Relaxed structures from a DFT study of S on Si's site at the stacking fault on (110) in WSi2 (I4/mmm)

They can include metastable forms and reference structures, such as a clean host or a free molecule. Learned potentials proposed many of the starting structures, and made any amorphous part.

A guest at one site (SSi87W44), relaxed in r2SCAN:
132
Lattice="9.0289 0 0 4.4602 7.8503 0 -2.2572 0 24.9182" pbc="T T T"
Si 1.116 0.645 1.165
Si 5.631 0.645 1.165
W 3.375 1.959 1.168
W 7.889 1.959 1.168
Si 5.633 3.273 1.165
Si 10.148 3.273 1.165
Si 3.346 4.569 1.165
Si 7.86 4.57 1.165
W 5.604 5.884 1.168
W 10.119 5.884 1.168
Si 7.863 7.198 1.165
Si 12.377 7.199 1.165
Si 2.262 1.309 3.433
Si 6.777 1.309 3.432
Si 4.488 2.604 3.433
Si 9.003 2.604 3.433
W 2.233 3.919 3.438
W 6.747 3.919 3.439
Si 4.491 5.233 3.431
Si 9.007 5.234 3.432
Si 6.718 6.53 3.431
Si 11.233 6.529 3.432
W 4.463 7.844 3.438
W 8.978 7.844 3.438
Si 1.114 0.64 5.7
Si 5.631 0.64 5.694
W 3.376 1.957 5.712
W 7.892 1.955 5.713
Si 5.637 3.27 5.699
Si 10.153 3.271 5.7
Si 3.344 4.562 5.7
Si 7.858 4.563 5.697
W 5.603 5.88 5.71
W 10.123 5.878 5.712
Si 7.867 7.196 5.694
Si 12.382 7.196 5.697
Si 2.266 1.308 7.971
Si 6.778 1.306 7.971
Si 4.49 2.601 7.976
Si 9.003 2.605 7.973
W 2.231 3.917 7.994
W 6.747 3.911 7.979
Si 4.493 5.229 7.969
Si 9.006 5.225 7.963
Si 6.716 6.524 7.951
Si 11.235 6.53 7.968
W 4.464 7.847 7.988
W 8.985 7.837 7.964
Si 7.839 7.163 10.147
Si 1.135 0.631 10.223
Si 5.656 0.638 10.222
W 3.381 1.95 10.245
Si 1.083 3.283 10.237
Si 5.607 3.282 10.236
Si 3.376 4.57 10.226
Si 7.879 4.569 10.235
W 5.609 5.883 10.228
W 10.106 5.89 10.232
Si 3.318 7.208 10.239
W 7.892 1.965 10.258
S 3.378 0.713 12.426
Si 7.915 0.658 12.479
W 1.169 1.943 12.473
W 5.596 1.967 12.471
Si 3.346 3.344 12.472
Si 7.83 3.308 12.474
Si 5.63 4.58 12.473
Si 10.136 4.574 12.469
W 3.339 5.901 12.471
W 7.846 5.922 12.477
Si 5.548 7.186 12.492
Si 10.132 7.184 12.473
W 6.762 0.013 14.722
Si -0.003 1.313 14.747
Si 6.738 2.621 14.739
W 4.485 3.931 14.73
W 8.994 3.925 14.708
Si 2.224 5.245 14.741
Si 6.737 5.247 14.746
Si 8.964 6.55 14.735
W 2.238 0.001 14.774
Si 4.515 1.326 14.817
Si 2.224 2.622 14.753
Si 4.453 6.546 14.753
Si -1.15 0.653 17.017
Si 3.365 0.651 17.032
W 1.109 1.975 17.003
W 5.629 1.97 17.012
Si 3.373 3.286 17.019
Si 7.889 3.285 17.013
Si 1.078 4.577 17.016
Si 5.596 4.579 17.016
W 3.338 5.892 17
W 7.862 5.886 17.002
Si 5.603 7.208 17.009
Si 10.118 7.209 17.013
W 2.254 0.003 19.276
W 6.771 0.004 19.277
Si 0.001 1.319 19.283
Si 4.516 1.319 19.286
Si 2.227 2.614 19.282
Si 6.744 2.616 19.289
W 4.487 3.93 19.277
W 9.001 3.929 19.278
Si 2.23 5.244 19.282
Si 6.747 5.244 19.281
Si 4.456 6.539 19.282
Si 8.972 6.539 19.282
Si -1.143 0.65 21.55
W 1.115 1.964 21.547
W 5.63 1.964 21.548
Si 1.086 4.575 21.549
Si 5.601 4.576 21.55
W 3.345 5.889 21.547
W 7.859 5.89 21.547
Si 3.371 0.65 21.55
Si 3.373 3.279 21.55
Si 7.889 3.279 21.551
Si 5.603 7.203 21.551
Si 10.118 7.203 21.55
Si 0.003 1.313 23.817
Si 4.517 1.313 23.817
Si 2.23 2.61 23.817
Si 6.744 2.61 23.817
W 4.488 3.924 23.817
W 9.003 3.924 23.817
Si 2.232 5.238 23.817
Si 6.747 5.239 23.817
Si 4.46 6.535 23.816
Si 8.974 6.535 23.816
W 6.718 7.849 23.817
W 11.233 7.849 23.817

A guest at one site (SSi87W44), relaxed in r2SCAN:
132
Lattice="9.0289 0 0 4.4602 7.8503 0 -2.2572 0 24.9182" pbc="T T T"
Si 1.113 0.647 1.165
Si 5.628 0.648 1.165
W 3.372 1.962 1.171
W 7.887 1.962 1.169
Si 5.631 3.277 1.162
Si 10.145 3.277 1.166
Si 3.344 4.572 1.165
Si 7.86 4.574 1.158
W 5.603 5.888 1.169
W 10.117 5.888 1.172
Si 7.861 7.202 1.165
Si 12.375 7.202 1.164
W 4.51 0.001 3.446
Si 2.257 1.313 3.436
Si 6.772 1.313 3.432
Si 4.481 2.607 3.429
Si 8.998 2.609 3.433
W 2.229 3.92 3.445
W 6.746 3.926 3.434
Si 4.486 5.239 3.431
Si 9.002 5.238 3.435
Si 6.714 6.534 3.432
Si 11.227 6.533 3.435
W 4.456 7.848 3.442
Si 5.647 3.287 5.642
Si 1.107 0.644 5.696
Si 5.629 0.638 5.699
W 3.376 1.965 5.731
W 7.88 1.961 5.718
Si 10.141 3.273 5.702
Si 3.338 4.578 5.7
Si 7.851 4.569 5.712
W 5.599 5.882 5.714
W 10.112 5.882 5.713
Si 7.855 7.199 5.701
Si 12.374 7.201 5.7
W 4.512 0.006 7.98
Si 2.191 1.271 7.977
Si 6.81 1.273 7.984
S 4.466 2.604 7.974
Si 8.987 2.627 7.981
W 2.238 3.918 7.993
W 6.721 3.906 7.984
Si 8.987 5.229 7.977
Si 4.472 5.293 7.977
Si 6.724 6.518 7.977
Si 11.216 6.532 7.976
W 4.453 7.849 7.984
Si 1.142 0.642 10.249
Si 5.657 0.65 10.248
W 3.38 1.967 10.184
W 7.88 1.964 10.246
Si 1.077 3.28 10.245
Si 3.376 4.577 10.243
Si 7.879 4.575 10.236
W 5.605 5.883 10.229
W 10.112 5.886 10.231
Si 3.315 7.206 10.246
Si 7.828 7.198 10.241
Si 5.626 3.292 10.309
Si 7.92 0.644 12.479
Si 3.398 0.656 12.466
W 1.128 1.959 12.466
W 5.631 1.965 12.486
Si 3.36 3.269 12.466
Si 7.863 3.287 12.478
Si 5.629 4.582 12.492
Si 10.148 4.571 12.472
W 3.349 5.885 12.47
W 7.86 5.894 12.475
Si 5.584 7.203 12.478
Si 10.092 7.205 12.473
W 2.26 0.003 14.73
W 6.776 0.001 14.726
Si 0.007 1.316 14.737
Si 4.518 1.314 14.741
Si 2.232 2.615 14.737
Si 6.746 2.616 14.74
W 4.49 3.929 14.732
W 9.007 3.927 14.725
Si 2.236 5.239 14.737
Si 6.752 5.241 14.742
Si 4.461 6.54 14.739
Si 8.975 6.542 14.737
Si -1.144 0.648 17.008
Si 3.37 0.648 17.01
W 1.117 1.965 16.999
W 5.632 1.964 17
Si 3.379 3.281 17.01
Si 7.895 3.281 17.009
Si 1.086 4.573 17.009
Si 5.6 4.573 17.01
W 3.348 5.89 17
W 7.863 5.889 16.999
Si 5.61 7.206 17.008
Si 10.124 7.206 17.009
W 2.259 0.001 19.274
W 6.774 0.002 19.274
Si 0.004 1.317 19.277
Si 4.519 1.316 19.277
Si 2.23 2.612 19.277
Si 6.744 2.612 19.278
W 4.489 3.927 19.274
W 9.004 3.927 19.274
Si 2.234 5.242 19.277
Si 6.749 5.242 19.277
Si 4.46 6.537 19.277
Si 8.975 6.537 19.278
Si -1.142 0.649 21.546
Si 3.372 0.649 21.546
W 1.116 1.963 21.546
W 5.631 1.964 21.546
Si 3.374 3.278 21.546
Si 7.889 3.278 21.546
Si 1.088 4.574 21.546
Si 5.603 4.574 21.546
W 3.346 5.889 21.546
W 7.861 5.889 21.546
Si 5.605 7.203 21.546
Si 10.119 7.203 21.546
W 2.258 0 23.817
W 6.772 0 23.816
Si 0.002 1.315 23.815
Si 4.516 1.315 23.814
Si 2.229 2.611 23.814
Si 6.744 2.611 23.815
W 4.488 3.926 23.816
W 9.002 3.926 23.817
Si 2.232 5.24 23.814
Si 6.747 5.24 23.813
Si 4.459 6.537 23.814
Si 8.974 6.536 23.814

A guest at one site (SSi87W44), relaxed in r2SCAN:
132
Lattice="9.0289 0 0 4.4602 7.8503 0 -2.2572 0 24.9182" pbc="T T T"
Si 1.112 0.647 1.16
Si 5.63 0.649 1.161
W 3.377 1.965 1.163
W 7.888 1.959 1.174
Si 5.632 3.277 1.166
Si 10.147 3.278 1.161
Si 3.346 4.574 1.161
Si 7.859 4.573 1.164
W 5.601 5.89 1.174
W 10.117 5.887 1.172
Si 7.863 7.202 1.16
Si 12.376 7.202 1.164
W 4.512 0.003 3.44
Si 2.278 1.325 3.374
Si 6.771 1.312 3.433
Si 4.487 2.61 3.441
Si 8.999 2.62 3.429
W 2.232 3.92 3.441
W 6.743 3.923 3.446
Si 4.486 5.238 3.434
Si 9.004 5.239 3.432
Si 6.725 6.529 3.428
Si 11.231 6.535 3.429
W 0.011 0.006 3.467
S 1.099 0.637 5.692
Si 5.616 0.664 5.706
W 3.352 1.95 5.71
W 7.901 1.951 5.711
Si 5.621 3.269 5.705
Si 10.135 3.337 5.706
Si 3.352 4.553 5.707
Si 7.845 4.565 5.706
W 5.601 5.907 5.711
W 10.115 5.886 5.713
Si 7.908 7.163 5.706
Si 12.313 7.165 5.709
W 4.509 0 7.979
Si 2.27 1.317 8.036
Si 6.768 1.307 7.982
Si 4.483 2.611 7.972
Si 9 2.618 7.985
W 2.229 3.919 7.98
W 6.742 3.923 7.976
Si 4.483 5.233 7.981
Si 9.001 5.235 7.984
Si 6.725 6.533 7.984
Si 11.228 6.535 7.988
W 4.461 7.848 7.968
Si 5.652 0.645 10.246
W 3.375 1.964 10.243
W 7.887 1.96 10.231
Si 1.089 3.279 10.247
Si 5.603 3.278 10.24
Si 3.369 4.571 10.246
Si 7.881 4.569 10.246
W 5.6 5.89 10.228
W 10.114 5.887 10.237
Si 3.318 7.204 10.241
Si 7.834 7.203 10.246
Si 1.134 0.644 10.251
Si 3.398 0.646 12.477
Si 7.912 0.648 12.473
W 1.114 1.964 12.476
W 5.629 1.963 12.475
Si 3.346 3.282 12.477
Si 7.86 3.278 12.473
Si 5.627 4.572 12.472
Si 10.142 4.573 12.476
W 3.346 5.889 12.473
W 7.857 5.888 12.475
Si 5.576 7.203 12.475
Si 10.09 7.204 12.474
W 2.258 0.001 14.729
W 6.772 0.001 14.729
Si 0.002 1.313 14.737
Si 4.517 1.314 14.737
Si 2.228 2.613 14.738
Si 6.742 2.614 14.737
W 4.488 3.927 14.729
W 9.002 3.926 14.729
Si 2.232 5.239 14.737
Si 6.747 5.238 14.737
Si 4.458 6.539 14.737
Si 8.973 6.539 14.737
Si -1.146 0.647 17.007
Si 3.368 0.647 17.008
W 1.115 1.963 17
W 5.63 1.963 17
Si 3.377 3.28 17.008
Si 7.892 3.28 17.008
Si 1.084 4.573 17.007
Si 5.599 4.573 17.008
W 3.346 5.888 17
W 7.86 5.888 17
Si 5.607 7.205 17.008
Si 10.122 7.205 17.007
W 2.258 0.001 19.274
W 6.772 0.001 19.274
Si 0.003 1.316 19.275
Si 4.518 1.316 19.276
Si 2.229 2.611 19.276
Si 6.743 2.611 19.276
W 4.488 3.926 19.275
W 9.003 3.926 19.274
Si 2.233 5.241 19.276
Si 6.748 5.241 19.276
Si 4.459 6.537 19.276
Si 8.973 6.537 19.276
Si -1.142 0.649 21.544
Si 3.373 0.649 21.544
W 1.117 1.964 21.546
W 5.631 1.964 21.547
Si 3.376 3.279 21.544
Si 7.889 3.278 21.545
Si 1.088 4.575 21.545
Si 5.603 4.575 21.545
W 3.347 5.889 21.547
W 7.861 5.889 21.546
Si 5.605 7.203 21.545
Si 10.119 7.203 21.545
W 2.26 0.001 23.817
W 6.773 0.001 23.819
Si 0.004 1.316 23.811
Si 4.517 1.316 23.814
Si 2.232 2.613 23.807
Si 6.745 2.611 23.813
W 4.49 3.927 23.82
W 9.004 3.927 23.817
Si 2.233 5.24 23.814
Si 6.748 5.241 23.813
Si 4.46 6.537 23.813
Si 8.974 6.537 23.813

A guest at one site (SSi87W44), relaxed in r2SCAN:
132
Lattice="9.0289 0 0 4.4602 7.8503 0 -2.2572 0 24.9182" pbc="T T T"
S 1.1 0.639 1.165
Si 5.618 0.666 1.167
W 3.352 1.951 1.167
W 7.902 1.951 1.167
Si 5.616 3.268 1.167
Si 10.131 3.335 1.167
Si 3.354 4.555 1.167
Si 7.847 4.567 1.167
W 5.6 5.907 1.167
W 10.112 5.885 1.168
Si 7.904 7.161 1.167
Si 12.308 7.163 1.167
W 0.006 0.004 3.418
W 4.51 0.002 3.436
Si 6.769 1.311 3.441
Si 4.484 2.61 3.431
Si 8.998 2.619 3.445
W 2.23 3.92 3.436
W 6.741 3.923 3.432
Si 4.484 5.238 3.441
Si 9.002 5.239 3.443
Si 6.722 6.53 3.446
Si 11.229 6.535 3.446
Si 2.275 1.324 3.498
Si 1.108 0.645 5.713
Si 5.626 0.646 5.711
W 3.375 1.964 5.717
W 7.887 1.96 5.706
Si 5.634 3.279 5.707
Si 10.148 3.28 5.711
Si 3.341 4.572 5.711
Si 7.854 4.571 5.709
W 5.6 5.889 5.707
W 10.115 5.887 5.709
Si 7.865 7.203 5.712
Si 12.377 7.203 5.706
W 0 0 7.979
W 4.516 0.001 7.982
Si 2.261 1.313 7.981
Si 6.775 1.313 7.979
Si 4.489 2.615 7.985
Si 9.001 2.613 7.979
W 2.232 3.926 7.982
W 6.747 3.926 7.978
Si 4.491 5.237 7.979
Si 9.005 5.237 7.98
Si 6.717 6.539 7.979
Si 11.231 6.538 7.979
Si 1.142 0.647 10.244
Si 5.657 0.647 10.243
W 3.374 1.964 10.237
W 7.889 1.963 10.236
Si 1.092 3.279 10.244
Si 5.607 3.28 10.245
Si 3.372 4.572 10.243
Si 7.886 4.572 10.243
W 5.605 5.889 10.236
W 10.119 5.889 10.237
Si 3.321 7.204 10.243
Si 7.836 7.204 10.244
Si 3.399 0.647 12.472
Si 7.913 0.648 12.472
W 1.115 1.963 12.476
W 5.631 1.963 12.475
Si 3.348 3.28 12.472
Si 7.862 3.279 12.471
Si 5.629 4.573 12.472
Si 10.143 4.573 12.472
W 3.346 5.888 12.475
W 7.86 5.888 12.476
Si 5.578 7.204 12.471
Si 10.092 7.205 12.471
W 2.259 0.001 14.73
W 6.773 0.001 14.73
Si 0.003 1.313 14.735
Si 4.518 1.313 14.736
Si 2.229 2.614 14.735
Si 6.743 2.614 14.735
W 4.489 3.926 14.73
W 9.003 3.926 14.73
Si 2.234 5.239 14.735
Si 6.748 5.238 14.736
Si 4.459 6.539 14.735
Si 8.973 6.539 14.735
Si -1.146 0.647 17.005
Si 3.369 0.647 17.006
W 1.116 1.963 17
W 5.631 1.963 17.001
Si 3.378 3.28 17.004
Si 7.892 3.28 17.005
Si 1.085 4.573 17.006
Si 5.599 4.572 17.006
W 3.346 5.889 17.001
W 7.86 5.888 17.001
Si 5.608 7.205 17.005
Si 10.122 7.205 17.005
W 2.259 0.001 19.275
W 6.772 0 19.278
Si 0.004 1.316 19.272
Si 4.517 1.316 19.274
Si 2.23 2.612 19.268
Si 6.743 2.611 19.274
W 4.489 3.926 19.279
W 9.003 3.926 19.275
Si 2.233 5.24 19.274
Si 6.747 5.241 19.273
Si 4.459 6.536 19.274
Si 8.973 6.536 19.274
Si -1.146 0.647 21.539
Si 3.371 0.649 21.541
W 1.117 1.964 21.541
Si 3.373 3.277 21.546
Si 7.887 3.278 21.541
Si 1.087 4.574 21.541
Si 5.6 4.573 21.543
W 7.857 5.887 21.549
Si 5.604 7.202 21.541
Si 10.117 7.202 21.546
W 5.629 1.96 21.551
W 3.342 5.889 21.552
W 2.252 0.002 23.819
W 6.778 0.004 23.838
Si 0.017 1.323 23.754
Si 4.511 1.311 23.812
Si 2.227 2.61 23.82
Si 6.741 2.62 23.806
W 4.483 3.923 23.822
W 9.001 3.92 23.819
Si 2.226 5.237 23.812
Si 6.744 5.238 23.81
Si 4.465 6.53 23.806
Si 8.972 6.535 23.807

A guest at one site (SSi87W44), relaxed in r2SCAN:
132
Lattice="9.0289 0 0 4.4602 7.8503 0 -2.2572 0 24.9182" pbc="T T T"
W 3.379 1.967 1.145
Si 1.113 0.648 1.176
Si 5.635 0.642 1.175
W 7.882 1.965 1.164
Si 5.647 3.286 1.229
Si 10.14 3.273 1.171
Si 3.342 4.582 1.175
Si 7.857 4.573 1.161
W 5.602 5.883 1.164
W 10.113 5.885 1.161
Si 7.856 7.2 1.171
Si 12.373 7.201 1.173
W 4.512 0.001 3.433
Si 2.258 1.314 3.437
Si 6.774 1.314 3.442
Si 4.482 2.608 3.444
Si 9 2.61 3.442
W 2.23 3.923 3.433
W 6.747 3.927 3.443
Si 4.489 5.241 3.442
Si 9.004 5.24 3.437
Si 6.716 6.535 3.442
Si 11.229 6.535 3.44
W 4.458 7.849 3.435
Si 1.111 0.646 5.708
Si 5.626 0.647 5.708
W 3.373 1.963 5.709
W 7.889 1.964 5.712
Si 5.636 3.279 5.71
Si 10.149 3.279 5.708
Si 3.342 4.572 5.708
Si 7.858 4.573 5.714
W 5.604 5.889 5.712
W 10.119 5.889 5.708
Si 7.865 7.204 5.708
Si 12.379 7.204 5.709
W 0.001 0 7.982
W 4.515 0.001 7.982
Si 2.261 1.313 7.978
Si 6.775 1.313 7.979
Si 4.486 2.614 7.979
Si 9.001 2.613 7.978
W 2.231 3.925 7.982
W 6.746 3.926 7.983
Si 4.491 5.238 7.979
Si 9.006 5.238 7.98
Si 6.717 6.539 7.978
Si 11.231 6.539 7.978
Si 1.142 0.647 10.243
Si 5.656 0.647 10.243
W 3.374 1.963 10.237
W 7.889 1.964 10.237
Si 1.091 3.279 10.242
Si 5.606 3.279 10.243
Si 3.372 4.572 10.242
Si 7.887 4.572 10.243
W 5.604 5.889 10.237
W 10.119 5.889 10.237
Si 3.321 7.204 10.242
Si 7.836 7.204 10.242
Si 3.398 0.648 12.471
Si 7.913 0.648 12.471
W 1.116 1.963 12.476
W 5.63 1.963 12.476
Si 3.348 3.279 12.47
Si 7.862 3.279 12.471
Si 5.629 4.573 12.471
Si 10.143 4.573 12.471
W 3.345 5.888 12.475
W 7.86 5.889 12.476
Si 5.578 7.205 12.47
Si 10.092 7.205 12.471
W 2.258 0.001 14.731
W 6.773 0.001 14.731
Si 0.003 1.313 14.735
Si 4.518 1.313 14.734
Si 2.229 2.614 14.734
Si 6.744 2.614 14.734
W 4.489 3.926 14.73
W 9.003 3.926 14.731
Si 2.233 5.238 14.734
Si 6.749 5.239 14.733
Si 4.459 6.539 14.734
Si 8.974 6.539 14.735
Si -1.146 0.647 17.005
Si 3.368 0.647 17.005
W 1.116 1.963 17.004
W 5.631 1.963 17.001
Si 3.378 3.28 17.003
Si 7.892 3.28 17.005
Si 1.085 4.572 17.005
Si 5.601 4.573 16.999
W 3.347 5.888 17.001
W 7.861 5.889 17.005
Si 5.608 7.204 17.005
Si 10.122 7.204 17.004
W 2.255 0.001 19.28
Si 0.001 1.314 19.275
Si 4.517 1.314 19.27
Si 2.225 2.608 19.269
Si 6.743 2.611 19.271
W 4.49 3.927 19.27
W 9.001 3.923 19.28
Si 2.232 5.241 19.27
Si 6.746 5.24 19.275
Si 4.458 6.536 19.271
Si 8.971 6.535 19.273
W 11.23 7.849 19.278
Si -1.144 0.648 21.537
Si 3.378 0.642 21.537
W 5.625 1.965 21.548
Si 3.389 3.286 21.484
Si 7.883 3.274 21.542
Si 1.085 4.583 21.537
W 3.345 5.883 21.549
Si 5.598 7.2 21.542
Si 10.116 7.201 21.54
W 1.122 1.967 21.568
Si 5.6 4.573 21.551
W 7.856 5.886 21.552
W 2.254 0.02 23.816
Si -0.066 1.275 23.816
Si 4.559 1.273 23.816
S 2.214 2.602 23.815
Si 6.732 2.629 23.815
W 4.467 3.913 23.816
W 9.018 3.913 23.816
Si 6.731 5.231 23.816
Si 2.217 5.298 23.816
Si 4.469 6.517 23.815
Si 8.962 6.529 23.815
W 11.227 7.848 23.816
